Relaxed surfaces of Rb2Cu2ZrTe4 (C222)

Miller indices refer to the conventional cell with roughly a = 6.3 Å, b = 14.8 Å, c = 6.3 Å. A slab's termination, or an adsorbate's site, needn't be the most stable one. Unless it was free, the lattice is the bulk crystal's, which may come from another functional.

A (010) slab with H added as an adsorbate (4 Cu, 1 H, 4 Rb, 8 Te and 2 Zr atoms, net moment 0.3 μB), relaxed in r2SCAN+rVV10 with the first 10 atoms held:
19
Lattice="6.1781 0 0 0 6.1808 0 0 0 30.6178" pbc="T T F"
Rb 4.611 1.535 7.143
Te 1.582 1.461 8.867
Te 4.54 4.686 8.867
Cu 6.163 0 10.376
Zr 0.006 3.107 10.369
Cu 3.079 3.086 10.371
Te 4.571 1.496 11.884
Te 1.606 4.704 11.885
Rb 1.524 1.556 14.058
Rb 4.654 4.646 14.06
Te 4.605 1.582 16.207
Te 1.57 4.623 16.225
Cu 0.043 3.079 17.701
Cu 3.11 6.148 17.705
Zr 6.159 0.029 17.848
Te 1.813 1.723 19.149
Te 4.468 4.375 19.149
H 6.05 0.139 19.745
Rb 1.498 4.693 20.966

A (010) slab with H added as an adsorbate (4 Cu, 1 H, 4 Rb, 8 Te and 2 Zr atoms), relaxed in r2SCAN+rVV10 with the first 10 atoms held:
19
Lattice="6.1781 0 0 0 6.1808 0 0 0 30.6178" pbc="T T F"
Rb 4.611 1.535 7.143
Te 1.582 1.461 8.867
Te 4.54 4.686 8.867
Cu 6.163 0 10.376
Zr 0.006 3.107 10.369
Cu 3.079 3.086 10.371
Te 4.571 1.496 11.884
Te 1.606 4.704 11.885
Rb 1.524 1.556 14.058
Rb 4.654 4.646 14.06
Te 4.626 1.598 16.033
Te 1.46 4.567 16.367
Zr 0.114 0.262 17.847
Cu 5.955 3.193 17.96
Cu 3.748 1.059 18.417
H 5.156 1.924 18.782
Te 4.651 4.923 19.441
Te 1.684 1.88 19.534
Rb 1.627 4.926 21.193

A (010) slab with H added as an adsorbate (4 Cu, 1 H, 4 Rb, 8 Te and 2 Zr atoms), relaxed in r2SCAN+rVV10 with the first 10 atoms held:
19
Lattice="6.1781 0 0 0 6.1808 0 0 0 30.6178" pbc="T T F"
Rb 4.611 1.535 7.143
Te 1.582 1.461 8.867
Te 4.54 4.686 8.867
Cu 6.163 0 10.376
Zr 0.006 3.107 10.369
Cu 3.079 3.086 10.371
Te 4.571 1.496 11.884
Te 1.606 4.704 11.885
Rb 1.524 1.556 14.058
Rb 4.654 4.646 14.06
Te 4.667 1.581 16.149
Te 1.527 4.657 16.275
Cu 3.006 0.16 17.59
Cu 0.148 2.911 17.655
Zr 5.969 6.037 17.989
H 4.052 5.873 18.701
Te 1.605 1.504 19.278
Te 5.394 3.971 19.802
Rb 2.367 4.703 20.972

A (010) slab with H added as an adsorbate (4 Cu, 1 H, 4 Rb, 8 Te and 2 Zr atoms, net moment 1 μB), relaxed in r2SCAN+rVV10 with the first 10 atoms held:
19
Lattice="6.1781 0 0 0 6.1808 0 0 0 30.6178" pbc="T T F"
Rb 4.611 1.535 7.143
Te 1.582 1.461 8.867
Te 4.54 4.686 8.867
Cu 6.163 0 10.376
Zr 0.006 3.107 10.369
Cu 3.079 3.086 10.371
Te 4.571 1.496 11.884
Te 1.606 4.704 11.885
Rb 1.524 1.556 14.058
Rb 4.654 4.646 14.06
Te 4.562 1.637 16.235
Te 1.63 4.573 16.241
Cu 3.059 0.043 17.738
Cu 0.051 3.053 17.735
Zr 6.137 6.159 17.722
Te 4.522 4.49 19.191
Te 1.562 1.539 19.305
Rb 1.522 4.601 21.118
H 4.765 4.743 21.139

A (010) slab (4 Cu, 4 Rb, 8 Te and 2 Zr atoms), relaxed in r2SCAN+rVV10 with the first 10 atoms held:
18
Lattice="6.1781 0 0 0 6.1808 0 0 0 30.6178" pbc="T T F"
Rb 4.611 1.535 7.143
Te 1.582 1.461 8.867
Te 4.54 4.686 8.867
Cu 6.163 0 10.376
Zr 0.006 3.107 10.369
Cu 3.079 3.086 10.371
Te 4.571 1.496 11.884
Te 1.606 4.704 11.885
Rb 1.524 1.556 14.058
Rb 4.654 4.646 14.06
Te 4.596 1.6 16.225
Te 1.637 4.564 16.238
Cu 0.043 3.069 17.737
Zr 0.015 6.178 17.741
Cu 3.128 6.162 17.738
Te 4.617 4.527 19.243
Te 1.656 1.568 19.253
Rb 1.588 4.597 20.968
